Relaxed structures: P-3m1 HfS2(0001) on R-3 CaSnO3(0001)

7 cells of HfS2(0001) on 3 of CaSnO3(0001), with [5-4-10] along [10-10]; the film is strained by −0.7% and −0.7% in the plane and +0.7% along its normal. The learned potential PET-MAD placed the film on the substrate, for up to three pairs of terminations. DFT then relaxed up to 6 Å on each side of the interface, with the rest of the substrate held and the rest of the film rigid, and the same atoms of each slab alone.

The strained slab of P-3m1 HfS2(0001) alone (28 Hf and 56 S atoms), relaxed in r2SCAN+rVV10:
84
Lattice="0 9.5325 0 -8.2554 -4.7662 0 0 0 34.56" pbc="T T F"
S -7.348 -1.565 6.967
S -3.81 -0.884 6.967
S -6.169 1.84 6.967
S -2.631 2.521 6.967
S -4.99 5.244 6.967
S -1.452 5.925 6.967
S -0.272 9.33 6.967
Hf -5.382 -2.247 8.415
Hf -7.741 0.477 8.415
Hf -4.203 1.158 8.415
Hf -0.665 1.839 8.415
Hf -6.562 3.881 8.415
Hf -3.024 4.562 8.415
Hf -1.844 7.967 8.415
S -6.955 -3.605 9.861
S -5.776 -0.201 9.861
S -2.238 0.48 9.861
S -8.134 2.523 9.861
S -4.596 3.204 9.861
S -1.058 3.885 9.861
S -3.417 6.608 9.861
S -7.347 -1.558 12.863
S -3.809 -0.877 12.863
S -6.168 1.846 12.863
S -2.63 2.527 12.863
S -4.989 5.251 12.863
S -1.451 5.931 12.863
S -0.271 9.336 12.863
Hf -5.382 -2.239 14.312
Hf -7.741 0.485 14.312
Hf -4.203 1.166 14.312
Hf -0.664 1.846 14.312
Hf -6.561 3.889 14.312
Hf -3.023 4.57 14.312
Hf -1.844 7.974 14.312
S -6.954 -3.601 15.761
S -5.775 -0.196 15.761
S -2.237 0.485 15.761
S -8.133 2.527 15.761
S -4.595 3.208 15.761
S -1.057 3.889 15.761
S -3.416 6.613 15.761
S -7.347 -1.558 18.789
S -3.809 -0.877 18.789
S -6.168 1.846 18.789
S -2.63 2.527 18.789
S -4.989 5.251 18.789
S -1.451 5.931 18.789
S -0.271 9.336 18.789
Hf -5.382 -2.239 20.238
Hf -7.741 0.485 20.238
Hf -4.203 1.166 20.238
Hf -0.664 1.846 20.238
Hf -6.561 3.889 20.238
Hf -3.023 4.57 20.238
Hf -1.844 7.974 20.238
S -6.954 -3.601 21.687
S -5.775 -0.196 21.687
S -2.237 0.485 21.687
S -8.133 2.527 21.687
S -4.595 3.208 21.687
S -1.057 3.889 21.687
S -3.416 6.613 21.687
S -7.342 -1.556 24.698
S -3.804 -0.875 24.698
S -6.162 1.848 24.698
S -2.624 2.529 24.698
S -4.983 5.253 24.698
S -1.445 5.934 24.698
S -0.266 9.338 24.698
Hf -5.37 -2.238 26.145
Hf -7.728 0.485 26.145
Hf -4.19 1.166 26.145
Hf -0.652 1.847 26.145
Hf -6.549 3.89 26.145
Hf -3.011 4.571 26.145
Hf -1.831 7.975 26.145
S -6.949 -3.6 27.593
S -5.769 -0.196 27.593
S -2.231 0.485 27.593
S -8.128 2.528 27.593
S -4.59 3.209 27.593
S -1.052 3.89 27.593
S -3.41 6.613 27.593
